Relaxed crystal structures

Nd6TaO12 (P-1), relaxed in r2SCAN:
{"group": "P-1", "cell": {"a": 6.622, "b": 6.705, "c": 6.771, "alpha": 98.58, "beta": 100.16, "gamma": 97.4}, "sites": [["Nd", "2i", 0.1499, 0.6169, 0.2886], ["Nd", "2i", 0.2977, 0.1344, 0.6072], ["Nd", "2i", 0.3901, 0.7036, 0.8598], ["Ta", "1a", 0, 0, 0], ["O", "2i", 0.0389, 0.7049, 0.9345], ["O", "2i", 0.069, 0.9625, 0.2929], ["O", "2i", 0.159, 0.4413, 0.5759], ["O", "2i", 0.2951, 0.0654, 0.9648], ["O", "2i", 0.4124, 0.8219, 0.5609], ["O", "2i", 0.4551, 0.5944, 0.1819]]}

GdTeCl (Pmmn), relaxed in r2SCAN:
{"group": "Pmmn", "origin": 2, "cell": {"a": 4.242, "b": 6.148, "c": 8.116}, "sites": [["Gd", "2a", 0.25, 0.25, 0.1551], ["Te", "2b", 0.25, 0.75, 0.1282], ["Cl", "2b", 0.25, 0.75, 0.6394]]}

TbTeBr (Pmmn), relaxed in r2SCAN:
{"group": "Pmmn", "origin": 2, "cell": {"a": 4.26, "b": 6.119, "c": 8.392}, "sites": [["Tb", "2a", 0.25, 0.25, 0.1455], ["Te", "2b", 0.25, 0.75, 0.1229], ["Br", "2b", 0.25, 0.75, 0.6329]]}

TmCrO3 (Pnma), relaxed in r2SCAN:
{"group": "Pnma", "cell": {"a": 5.498, "b": 7.475, "c": 5.167}, "sites": [["Tm", "4c", 0.0716, 0.25, 0.4793], ["Cr", "4a", 0, 0, 0], ["O", "4c", 0.4585, 0.25, 0.6161], ["O", "8d", 0.1958, 0.5586, 0.6899]]}

Sr2Ga2O5 (Pbam), relaxed in r2SCAN:
{"group": "Pbam", "cell": {"a": 5.64, "b": 11.118, "c": 3.667}, "sites": [["Sr", "4g", 0.2702, 0.3718, 0], ["Ga", "4h", 0.2385, 0.1323, 0.5], ["O", "4g", 0.3127, 0.0959, 0], ["O", "4h", 0.0226, 0.2606, 0.5], ["O", "2b", 0, 0, 0.5]]}

K6CoSe4 (P63mc), relaxed in r2SCAN:
{"group": "P6_3mc", "cell": {"a": 10.156, "c": 7.899}, "sites": [["K", "6c", 0.1475, 0.8525, 0], ["K", "6c", 0.473, 0.527, 0.3203], ["Co", "2b", "1/3", "2/3", 0.7053], ["Se", "2b", "1/3", "2/3", 0.0214], ["Se", "6c", 0.198, 0.802, 0.6063]]}

K6ZnSe4 (P63mc), relaxed in r2SCAN:
{"group": "P6_3mc", "cell": {"a": 10.181, "c": 7.896}, "sites": [["K", "6c", 0.1477, 0.8523, 0], ["K", "6c", 0.4739, 0.5261, 0.3201], ["Zn", "2b", "1/3", "2/3", 0.7044], ["Se", "2b", "1/3", "2/3", 0.0255], ["Se", "6c", 0.1968, 0.8032, 0.6047]]}
